Relaxed point defects in In2SiSe4 (I222)

Each is one defect in a periodic cell, named by the atoms that it adds and removes. Nearby atoms may have rearranged, and its site needn't be the most stable one. Unless it was free, the lattice is the bulk crystal's, which may come from another functional.

Se in place of one Si atom (In16Se33Si7, charge +1, atomic moments summing to 0.7 μB), relaxed in r2SCAN+rVV10:
56
Lattice="0 0 -12.868 7.9735 -7.8505 -6.434 -7.9735 -7.8505 -6.434" pbc="T T T"
In 4 -11.686 -21.709
Se 1.291 -13.001 -21.123
Se -1.445 -10.572 -21.056
Se -5.044 -8.164 -19.267
Si 3.932 -7.983 -19.275
In 0.004 -11.776 -19.235
In 7.711 -7.963 -19.176
Se -3.042 -9.053 -18.2
Se 5.247 -9.462 -18.092
Se 2.676 -6.848 -17.754
Se 1.24 -10.368 -17.455
Se -1.165 -13.178 -17.38
In -3.806 -7.335 -16.414
In -4.046 -11.491 -16.22
Si 0.068 -11.739 -16.081
In 4.061 -8.334 -16.091
In 3.986 -4.143 -16.125
Se -1.181 -2.611 -14.777
Se -1.294 -10.509 -14.704
Se -5.22 -8.811 -14.679
Se 1.374 -5.255 -14.713
Se 1.381 -13.065 -14.641
Se 5.262 -6.841 -14.338
Se -2.554 -6.363 -14.341
Se 2.902 -9.68 -14.094
Si -4.004 -7.697 -13.083
In -7.85 -7.891 -12.852
In 0.067 -3.964 -12.882
In -0.049 -11.785 -12.823
Si 4.102 -8.091 -12.817
In -0.133 -7.881 -12.803
Se -2.801 -9.086 -11.717
Se -5.271 -6.394 -11.701
Se 2.772 -6.688 -11.598
Se 5.384 -9.281 -11.346
Se -1.325 -5.295 -11.177
Se -1.238 -13.184 -11.001
Se 1.016 -10.262 -10.99
Se 1.066 -2.547 -10.931
In -3.978 -7.666 -9.811
In 4.031 -7.828 -9.653
Si -0.14 -4.058 -9.666
Si -0.082 -11.737 -9.62
Se -5.392 -9.332 -8.385
Se 1.329 -5.305 -8.395
Se -2.533 -6.283 -8.206
Se -1.407 -2.81 -8.157
Se 2.601 -9.169 -7.898
Se 5.174 -6.554 -7.713
In -3.986 -4.411 -7.178
In -0.32 -7.887 -6.633
In 0.206 -4.027 -6.483
Se -4.883 -5.242 -4.765
Se 1.415 -2.645 -4.674
Se -1.117 -5.294 -4.644
Si 0.129 -3.959 -3.27

Se in place of one Si atom (In16Se33Si7, charge -1, atomic moments summing to 0.7 μB), relaxed in r2SCAN+rVV10:
56
Lattice="0 0 -12.868 7.9735 -7.8505 -6.434 -7.9735 -7.8505 -6.434" pbc="T T T"
Si -0.034 -11.782 -22.454
In 3.942 -11.793 -22.506
Se -1.413 -10.517 -21.102
Se 1.229 -13.047 -21.016
Si 3.964 -7.851 -19.284
In -0.073 -11.747 -19.214
Se -4.68 -8.425 -19.164
In -7.802 -7.755 -18.796
Se 5.285 -9.169 -17.924
Se 2.657 -6.592 -17.881
Se -2.82 -9.34 -17.821
Se -5.341 -6.105 -17.598
Se -1.281 -13.142 -17.373
Se 1.205 -10.418 -17.412
In -3.952 -11.736 -16.082
In 3.96 -7.92 -16.072
In -4.062 -7.725 -16.121
In 3.958 -4.058 -16.142
Si 0.017 -11.795 -16.028
Se 1.262 -5.272 -14.755
Se 1.33 -13.093 -14.652
Se -1.212 -2.552 -14.734
Se -1.294 -10.509 -14.639
Se -5.241 -9.155 -14.258
Se 5.263 -6.581 -14.253
Se -2.652 -6.549 -14.27
Se 2.731 -9.237 -14.207
Si -3.929 -7.864 -12.877
In -0.021 -7.846 -12.902
In 0.048 -3.882 -12.91
In 0.066 -11.77 -12.818
In -7.86 -7.853 -12.755
Si 3.994 -7.878 -12.845
Se -2.616 -9.196 -11.556
Se -5.181 -6.565 -11.47
Se 2.72 -6.537 -11.476
Se 5.26 -9.187 -11.447
Se -1.261 -5.249 -11.141
Se -1.286 -13.093 -11.015
Se 1.31 -2.659 -10.976
Se 1.211 -10.395 -10.935
Si -0.017 -4.002 -9.662
In 3.98 -7.861 -9.615
In -3.732 -7.83 -9.621
In -3.852 -4.074 -9.533
Se -5.25 -9.502 -8.346
Se 1.262 -5.293 -8.256
Se -1.262 -2.588 -8.33
Se -2.586 -6.248 -8.033
Se 2.648 -9.134 -7.787
Se 5.27 -6.553 -7.783
In -0.545 -7.786 -6.683
In -0.071 -3.959 -6.476
Se 1.293 -2.674 -4.689
Se -1.356 -5.219 -4.605
Si -0.012 -3.924 -3.248

Se in place of one Si atom (In16Se33Si7, charge -3, atomic moments summing to 0.6 μB), relaxed in r2SCAN+rVV10:
56
Lattice="0 0 -12.868 7.9735 -7.8505 -6.434 -7.9735 -7.8505 -6.434" pbc="T T T"
Si 0.049 -11.856 -22.432
Se -1.367 -10.579 -21.135
Se 1.322 -13.051 -20.947
Se -5.394 -7.881 -19.298
In -0.642 -7.877 -19.281
Si 3.91 -7.868 -19.286
In 7.835 -7.841 -19.27
In -0.067 -11.743 -19.2
Se 5.254 -9.206 -17.97
Se 2.614 -6.663 -17.847
Se -2.614 -9.399 -17.694
Se -5.251 -6.058 -17.454
Se -1.291 -13.132 -17.38
Se 1.253 -10.455 -17.405
In -3.87 -11.563 -16.231
In -3.876 -7.796 -16.221
In 3.974 -7.972 -16.073
In 4.032 -4.019 -16.116
Si -0.013 -11.762 -16.03
In -3.945 -3.889 -16.045
Se 1.255 -5.277 -14.776
Se 1.243 -13.154 -14.703
Se -1.134 -2.472 -14.735
Se -1.269 -10.499 -14.563
Se -5.198 -9.122 -14.271
Se 5.25 -6.579 -14.278
Se 2.743 -9.262 -14.19
Se -2.623 -6.546 -14.216
In -7.752 -7.875 -12.852
Si -3.91 -7.866 -12.853
In -0.092 -7.853 -12.87
Si 3.988 -7.867 -12.854
In 0.106 -3.872 -12.909
In 0.09 -11.819 -12.8
Se -2.605 -9.175 -11.499
Se 2.737 -6.482 -11.516
Se 5.248 -9.146 -11.422
Se -5.199 -6.62 -11.426
Se -1.251 -5.216 -11.16
Se -1.141 -13.244 -10.982
Se 1.249 -2.558 -10.988
Se 1.253 -10.444 -10.924
Si -0.008 -3.967 -9.675
In 3.967 -7.764 -9.626
In -3.853 -7.943 -9.484
In -3.858 -4.188 -9.487
Se -5.216 -9.695 -8.252
Se 1.258 -5.281 -8.304
Se -1.295 -2.604 -8.323
Se -2.584 -6.334 -8.027
Se 2.621 -9.086 -7.851
Se 5.242 -6.516 -7.731
In -0.058 -3.992 -6.508
Se 1.332 -2.684 -4.763
Se -1.354 -5.156 -4.573
Si 0.052 -3.869 -3.274

One interstitial In atom (In43Se84Si21, charge +1), relaxed in r2SCAN+rVV10:
148
Lattice="-3.9868 -3.9253 -16.085 7.9735 7.8505 -12.868 15.9471 -7.8505 0" pbc="T T T"
In 7.97 0.009 -26.052
In 15.942 -3.93 -25.739
Si 11.938 -0.018 -25.731
Se 13.245 -1.355 -24.39
Se 2.699 1.353 -24.391
Se 10.691 1.292 -24.311
Se 14.668 -5.255 -23.899
Se 9.273 -2.705 -23.892
Se 17.221 -2.606 -23.902
Se 6.671 2.697 -23.894
In 12.005 -3.97 -22.498
Si 15.943 -3.927 -22.521
In 19.884 -3.871 -22.507
In 3.858 -0.004 -22.518
In 7.97 -0.007 -22.499
In 12.082 -0.001 -22.517
Si 7.972 4.011 -22.517
Se 9.266 -5.306 -21.131
Se 17.226 -5.246 -21.138
Se 6.669 -2.705 -21.14
Se 14.667 -2.603 -21.139
Se 9.277 2.7 -21.14
Se 6.678 5.301 -21.132
Se 13.244 -6.544 -20.684
Se 10.692 -1.297 -20.722
Se 18.646 -1.314 -20.681
Se 5.255 1.286 -20.725
Se 2.7 -1.361 -20.644
Se 13.245 1.352 -20.644
Si 11.956 -7.855 -19.301
In 15.925 -7.845 -19.284
In 8.013 -3.966 -19.295
In 15.943 -3.926 -19.301
Si 4.003 -0.02 -19.304
Si 11.941 0.015 -19.303
In 15.963 0.008 -19.274
In 7.924 3.957 -19.297
In 7.978 0.004 -18.963
Se 13.239 -9.175 -17.919
Se 10.679 -6.531 -17.92
Se 5.284 -1.33 -17.908
Se 13.222 -1.315 -17.935
Se 21.213 -1.318 -17.919
Se 2.726 1.316 -17.939
Se 10.665 1.332 -17.911
Se 6.696 -5.254 -17.46
Se 14.661 -5.244 -17.463
Se 1.287 -2.626 -17.459
Se 9.255 -2.598 -17.467
Se 17.232 -2.611 -17.467
Se 6.691 2.588 -17.462
Se 14.655 2.599 -17.459
Se 9.251 5.24 -17.468
In 11.957 -7.852 -16.083
Si -0.009 -3.934 -16.086
In 3.995 -3.929 -16.085
Si 7.965 -3.924 -16.078
In 11.983 -3.93 -16.061
Si 15.946 -3.924 -16.085
In 19.91 -3.905 -16.06
In 3.98 0.004 -16.083
In 11.962 -0.002 -16.084
In 19.928 -0.002 -16.084
Si 7.983 3.921 -16.081
In 11.964 3.943 -16.074
Se 1.281 -5.261 -14.698
Se 9.263 -5.233 -14.707
Se 17.228 -5.243 -14.704
Se -1.276 -2.605 -14.704
Se 6.693 -2.604 -14.698
Se 14.667 -2.601 -14.705
Se 9.255 2.602 -14.697
Se 17.218 2.6 -14.698
Se 6.695 5.238 -14.707
Se 5.272 1.315 -14.251
Se 13.234 1.327 -14.252
Se 10.683 -9.179 -14.247
Se 5.246 -6.539 -14.232
Se 13.239 -6.531 -14.248
Se 2.711 -1.323 -14.249
Se 10.672 -1.306 -14.244
Se 18.646 -1.323 -14.248
In 7.99 -7.854 -12.891
Si 11.957 -7.85 -12.866
In 15.935 -7.818 -12.865
In 0.042 -3.887 -12.869
In 7.977 -3.929 -12.863
In 15.944 -3.924 -12.867
Si 3.989 0.001 -12.866
In 7.957 0.002 -12.87
Si 11.961 0.009 -12.868
In 15.953 -0.007 -12.886
Si 19.931 -0.003 -12.869
In 7.962 3.92 -12.866
In 15.944 3.921 -12.865
Se 13.239 -9.165 -11.483
Se 10.673 -6.531 -11.489
Se 5.275 -1.31 -11.481
Se 13.233 -1.314 -11.486
Se 21.214 -1.321 -11.49
Se 2.707 1.326 -11.493
Se 10.673 1.339 -11.482
Se 18.65 1.317 -11.489
Se 6.695 -5.253 -11.029
Se 14.667 -5.251 -11.032
Se 9.256 -2.612 -11.027
Se 17.223 -2.603 -11.032
Se 1.293 -2.549 -11.032
Se 6.706 2.605 -11.013
Se 14.646 2.59 -11.035
Se 9.267 5.249 -11.042
In 4.028 -3.876 -9.671
In 11.968 -3.949 -9.654
Si 15.946 -3.928 -9.651
In 19.91 -3.916 -9.675
In 11.908 -0.034 -9.653
In 11.956 -7.842 -9.649
Si 7.977 -3.934 -9.646
In 3.979 0.011 -9.65
Si 7.988 3.939 -9.649
Se 9.256 -5.257 -8.268
Se 17.233 -5.247 -8.275
Se 6.694 -2.615 -8.265
Se 14.668 -2.61 -8.268
Se 9.241 2.631 -8.229
Se 13.242 -6.53 -7.811
Se 10.663 -1.383 -7.818
Se 2.705 -1.317 -7.816
Se 5.267 1.322 -7.812
In 7.922 -0.039 -6.457
Si 11.959 -7.848 -6.432
In 15.943 -7.818 -6.425
In 7.975 -3.943 -6.429
In 15.944 -3.938 -6.436
Si 11.957 -0.094 -6.433
Si 3.983 0.001 -6.433
Se 10.68 -6.526 -5.051
Se 5.262 -1.327 -5.055
Se 2.708 1.323 -5.049
Se 14.663 -5.253 -4.595
Se 9.247 -2.616 -4.593
Si 7.964 -3.93 -3.213
In 11.959 -3.95 -3.217
In 3.985 -0.002 -3.218
Se 6.687 -2.608 -1.828
Se 13.242 -6.538 -1.381
Se 2.705 -1.33 -1.381
In 15.935 -7.827 -0.018
